Relaxed structures: GaAs0.5625P0.4375/Al0.375Ga0.625As0.6875P0.3125 on GaAs0.4375P0.5625(110)

Each layer is strained to the substrate's lattice, and an alloy is one quasirandom cell.

Bulk GaAs0.5625P0.4375, strained in its (110) plane (9 As, 16 Ga and 7 P atoms), relaxed in r2SCAN+rVV10:
32
Lattice="7.8206 0 0 0 11.06 0 0 0 7.8745" pbc="T T T"
Ga 7.771 0.002 0.932
Ga 3.912 5.583 0.93
Ga 7.818 5.592 0.936
As 1.948 4.157 0.961
As 5.872 4.155 0.964
As 1.948 9.663 0.963
P 5.875 9.662 0.962
Ga 3.962 11.023 0.976
As 3.927 1.356 2.968
As 7.805 1.354 2.967
Ga 1.953 2.766 2.953
Ga 5.869 2.815 3.007
As 3.925 6.933 2.967
As 7.806 6.93 2.967
Ga 1.947 8.336 3.006
Ga 5.874 8.381 2.954
As 1.949 4.157 4.943
P 5.873 4.159 4.946
P 1.947 9.664 4.947
P 5.872 9.663 4.943
Ga 3.912 10.979 4.932
Ga 3.961 5.535 4.975
Ga 7.772 5.544 4.968
Ga 7.817 11.014 4.972
Ga 5.907 2.758 6.84
Ga 1.955 8.251 6.84
As 3.924 1.358 6.876
P 7.803 1.356 6.874
Ga 1.91 2.708 6.888
P 3.925 6.936 6.874
P 7.807 6.935 6.874
Ga 5.866 8.297 6.887

Bulk Al0.375Ga0.625As0.6875P0.3125, strained in its (110) plane (6 Al, 11 As, 10 Ga and 5 P atoms), relaxed in r2SCAN+rVV10:
32
Lattice="7.8206 0 0 0 11.06 0 0 0 7.9566" pbc="T T T"
Al 0.046 0.019 1.041
Ga 3.866 0.049 0.998
As 1.958 4.093 1.002
As 5.86 4.105 1.002
Al 0.005 5.518 0.994
Al 3.904 5.518 0.998
P 1.964 9.711 1.002
As 5.859 9.707 1.002
Ga 1.965 8.355 2.941
P 0.012 1.379 2.986
P 3.897 1.375 2.984
Al 1.959 2.732 3.029
Ga 5.859 2.689 2.982
As 0.016 6.907 2.985
As 3.895 6.903 2.981
Ga 5.855 8.304 2.989
Ga 7.818 0.045 4.93
Ga 3.91 0.079 4.97
P 1.964 4.106 4.964
As 5.862 4.111 4.967
Al 0.054 5.495 4.973
Ga 3.864 5.501 4.965
As 1.962 9.707 4.966
As 5.856 9.705 4.965
Al 1.999 2.769 6.916
As 0.016 1.372 6.964
P 3.894 1.372 6.962
Ga 5.821 2.717 6.965
As 0.015 6.908 6.96
As 3.895 6.906 6.96
Ga 5.863 8.317 6.956
Ga 1.957 8.365 7.005

A superlattice of the two layers (12 Al, 40 As, 52 Ga and 24 P atoms), relaxed in r2SCAN:
128
Lattice="7.8206 0 0 0 11.06 0 0 0 31.6622" pbc="T T T"
Ga 3.953 0.028 0.902
As 1.964 4.131 0.967
As 5.854 4.134 1.004
Ga 0 5.541 0.985
Ga 3.907 5.564 1.01
As 1.963 9.691 0.987
P 5.853 9.692 0.974
Ga 7.773 11.048 0.969
As 3.927 1.348 2.958
As 7.801 1.349 2.997
Ga 1.954 2.75 2.964
Ga 5.864 2.804 3.042
As 3.925 6.94 3.01
As 7.801 6.937 2.975
Ga 1.951 8.338 3.019
Ga 5.864 8.393 2.962
As 1.946 4.157 4.946
Ga 3.909 10.969 4.93
P 5.874 4.16 4.97
Ga 3.959 5.533 5.005
Ga 7.771 5.552 4.982
P 1.942 9.658 4.967
P 5.872 9.659 4.958
Ga 7.815 11.01 4.998
As 3.922 1.353 6.88
P 7.803 1.354 6.897
Ga 1.909 2.709 6.894
Ga 5.906 2.755 6.861
P 3.922 6.933 6.901
P 7.805 6.934 6.894
Ga 1.954 8.25 6.866
Ga 5.863 8.294 6.901
Ga 7.771 0.001 8.83
As 1.947 4.151 8.848
Ga 3.91 5.578 8.826
Ga 7.816 5.586 8.828
P 5.873 9.663 8.845
As 5.869 4.151 8.86
As 1.947 9.661 8.867
Ga 3.96 11.025 8.867
Ga 1.951 2.76 10.842
Ga 5.871 8.379 10.831
As 3.927 1.353 10.87
As 7.802 1.352 10.867
Ga 5.867 2.816 10.905
As 3.925 6.929 10.858
As 7.802 6.926 10.858
Ga 1.945 8.328 10.91
As 1.949 4.155 12.827
P 5.871 4.157 12.847
P 5.871 9.66 12.814
Ga 3.909 10.974 12.842
Ga 3.953 5.536 12.865
Ga 7.777 5.546 12.863
P 1.946 9.661 12.851
Ga 7.818 11.009 12.871
Ga 5.909 2.732 14.729
Ga 5.862 8.279 14.734
As 3.912 1.344 14.799
P 7.818 1.343 14.778
Ga 1.911 2.708 14.768
P 3.909 6.938 14.767
P 7.819 6.94 14.773
Ga 1.956 8.3 14.782
As 1.946 4.125 16.746
As 5.874 4.129 16.714
Al 3.908 5.543 16.668
Al 0.002 5.567 16.693
P 1.945 9.684 16.73
As 5.877 9.683 16.74
Al 0.043 0.034 16.753
Ga 3.87 11.049 16.823
P 0.015 1.387 18.703
P 3.895 1.383 18.744
Ga 5.861 2.701 18.698
As 0.019 6.897 18.724
As 3.894 6.895 18.689
Ga 1.958 8.349 18.677
Ga 5.864 8.291 18.73
Al 1.957 2.748 18.765
Ga 0 0.048 20.649
Ga 3.912 0.088 20.722
P 1.968 4.105 20.707
As 5.863 4.11 20.693
Al 0.056 5.486 20.707
Ga 3.866 5.503 20.684
As 1.966 9.712 20.694
As 5.856 9.708 20.699
As 0.018 1.371 22.688
P 3.897 1.376 22.708
Ga 5.824 2.719 22.693
Al 2 2.769 22.656
As 0.017 6.908 22.689
As 3.898 6.908 22.684
Ga 5.867 8.319 22.692
Ga 1.958 8.366 22.73
Al 0.048 0.018 24.722
Ga 3.87 0.047 24.687
As 1.96 4.1 24.694
As 5.863 4.111 24.685
Al 0.007 5.523 24.682
Al 3.907 5.523 24.682
P 1.965 9.712 24.681
As 5.862 9.704 24.701
Ga 1.967 8.36 26.619
P 0.016 1.381 26.664
P 3.897 1.379 26.661
Al 1.96 2.736 26.716
Ga 5.862 2.688 26.661
As 0.02 6.909 26.675
As 3.894 6.903 26.672
Ga 5.857 8.303 26.694
Ga 3.915 0.085 28.641
Ga 7.816 0.051 28.611
As 5.866 4.109 28.645
As 1.964 9.713 28.64
P 1.965 4.104 28.657
Al 0.05 5.489 28.656
Ga 3.872 5.495 28.655
As 5.858 9.707 28.675
As 0.004 1.39 30.641
P 3.911 1.385 30.621
Al 2.003 2.77 30.612
As 3.911 6.906 30.647
As 7.816 6.904 30.639
Ga 1.952 8.319 30.643
Ga 5.82 2.748 30.66
Ga 5.865 8.342 30.694
